Relaxed structures: Ge0.9375Sn0.0625/Al0.4375Ga0.5625As on GaAs(110)

Each layer is strained to the substrate's lattice, and an alloy is one quasirandom cell.

A superlattice of the two layers (Al14As32Ga18Ge60Sn4), relaxed in r2SCAN:
128
Lattice="7.9917 0 0 0 11.302 0 0 0 32.2394" pbc="T T T"
Ge 1.996 4.264 0.959
Ge 5.997 4.27 1.002
Ge 0.011 5.674 1.009
Ge 3.986 5.665 1.045
Ge 1.993 9.9 0.999
Ge 5.998 9.914 0.964
Ge 0.006 0.023 1.078
Ge 3.989 0.008 1.058
Ge 5.994 8.486 2.934
Ge 0.02 1.533 3.026
Ge 3.979 1.53 2.982
Ge 2.008 2.949 3.003
Ge 5.985 2.913 3.036
Ge 0.023 7.126 2.97
Ge 3.976 7.126 3.018
Ge 2.001 8.581 3.057
Ge 7.989 5.662 4.926
Ge 3.917 0.21 5.024
Ge 2.016 4.299 5.047
Sn 5.979 9.99 5.036
Ge 0.087 0.171 5.059
Ge 5.975 4.294 5.054
Ge 3.997 5.746 5.058
Ge 2.023 10.013 5.06
Ge 0.017 1.52 7.099
Ge 3.982 1.526 7.09
Ge 1.998 2.944 7.107
Ge 5.997 2.923 7.098
Sn 0.014 7.126 7.061
Ge 3.974 7.136 7.1
Ge 2.082 8.658 7.094
Ge 5.902 8.579 7.183
Ge 0.004 0.097 9.111
Ge 3.994 0.12 9.119
Ge 2.012 4.301 9.136
Ge 5.979 4.306 9.136
Ge 3.977 5.729 9.11
Ge 2.015 9.999 9.136
Ge 5.979 9.997 9.144
Ge 0.016 5.658 9.176
Ge 0.016 1.521 11.121
Ge 3.982 1.521 11.115
Ge 2.014 2.925 11.138
Ge 5.979 2.902 11.147
Ge 0.018 7.126 11.107
Ge 3.983 7.13 11.118
Ge 5.995 8.499 11.073
Ge 2.003 8.576 11.147
Ge 3.918 0.21 13.148
Ge 7.988 5.696 13.074
Ge 0.087 0.183 13.163
Ge 2.009 4.324 13.16
Ge 5.98 4.317 13.153
Ge 3.998 5.762 13.16
Ge 2.021 10.02 13.154
Sn 5.983 9.995 13.187
Ge 5.994 2.857 15.142
Ge 2.068 8.585 15.145
Ge 0.019 1.466 15.236
Ge 3.977 1.468 15.238
Ge 1.997 2.892 15.173
Ge 3.968 7.075 15.241
Sn 0.024 7.03 15.281
Ge 5.915 8.499 15.286
As 5.966 4.156 17.248
Ga 3.982 5.62 17.205
As 2.012 9.859 17.249
Al 0.001 11.27 17.208
Al 3.993 11.296 17.234
As 2.029 4.141 17.294
As 5.978 9.864 17.309
Al 0.014 5.499 17.369
Ga 5.981 2.721 19.247
Al 2.001 8.382 19.232
As 3.996 1.308 19.293
As 7.988 1.317 19.256
Al 2.008 2.705 19.274
As 3.997 6.975 19.253
As 7.99 6.978 19.304
Al 5.99 8.382 19.269
As 1.996 4.154 21.247
As 5.995 4.153 21.239
As 1.995 9.796 21.236
Ga 3.996 5.564 21.255
Ga 7.991 5.568 21.297
As 5.995 9.796 21.263
Ga 3.998 11.204 21.283
Ga 7.989 11.217 21.261
Ga 1.999 2.742 23.245
Ga 5.991 2.739 23.24
Al 1.996 8.393 23.244
As 0 1.327 23.259
As 3.994 1.325 23.267
As 0.002 6.979 23.284
As 3.992 6.975 23.255
Ga 5.992 8.384 23.255
As 1.995 4.149 25.247
As 5.995 4.149 25.243
As 1.998 9.804 25.242
As 5.993 9.805 25.246
Al 0 5.56 25.266
Ga 3.996 5.559 25.255
Al 3.996 11.214 25.263
Al 7.99 11.215 25.257
Al 2 2.741 27.245
Ga 5.991 2.738 27.243
Al 1.996 8.39 27.24
Al 5.994 8.383 27.232
As 0.002 1.331 27.257
As 3.993 1.329 27.259
As 0 6.979 27.256
As 3.994 6.98 27.257
As 1.998 4.147 29.238
As 5.992 4.14 29.244
Ga 7.988 5.551 29.246
As 1.998 9.805 29.234
As 5.992 9.802 29.214
Ga 3.999 5.555 29.255
Ga 4 11.215 29.258
Ga 7.987 11.215 29.259
As 3.999 1.358 31.243
As 7.989 1.359 31.249
As 4.004 7.021 31.234
As 7.983 7.022 31.207
Ga 1.999 2.784 31.274
Ga 5.993 2.797 31.296
Al 1.996 8.434 31.258
Ga 5.994 8.464 31.256
